Relaxed crystal structures

Ge2V2O7 (C2/c), relaxed in r2SCAN+U:
{"group": "C2/c", "cell": {"a": 7.238, "b": 8.256, "c": 9.985, "beta": 110.05}, "sites": [["Ge", "8f", 0.1966, -0.0024, 0.2058], ["V", "8f", 0.0529, 0.3268, 0.9795], ["O", "4e", 0, 0.0752, 0.25], ["O", "8f", 0.099, 0.4776, 0.1354], ["O", "8f", 0.1482, 0.1833, 0.6152], ["O", "8f", 0.245, 0.1518, 0.099]]}

Li9V5Si2O16 (P-1), relaxed in r2SCAN+U:
{"group": "P-1", "cell": {"a": 5.005, "b": 5.03, "c": 11.115, "alpha": 80.54, "beta": 85.6, "gamma": 80.62}, "sites": [["Li", "1a", 0, 0, 0], ["Li", "2i", 0.2449, 0.1839, 0.3066], ["Li", "2i", 0.2445, 0.4244, 0.0598], ["Li", "2i", 0.2521, 0.9374, 0.5605], ["Li", "2i", 0.2666, 0.6844, 0.8246], ["V", "1g", 0, 0.5, 0.5], ["V", "2i", 0.0025, 0.2441, 0.7613], ["V", "2i", 0.504, 0.3756, 0.6295], ["Si", "2i", 0.496, 0.8771, 0.1167], ["O", "2i", 0.1296, 0.5774, 0.6556], ["O", "2i", 0.1245, 0.8276, 0.4005], ["O", "2i", 0.1621, 0.058, 0.1523], ["O", "2i", 0.1685, 0.3187, 0.9009], ["O", "2i", 0.3748, 0.2928, 0.4672], ["O", "2i", 0.3822, 0.5731, 0.2007], ["O", "2i", 0.393, 0.0462, 0.7406], ["O", "2i", 0.4001, 0.821, 0.9724]]}
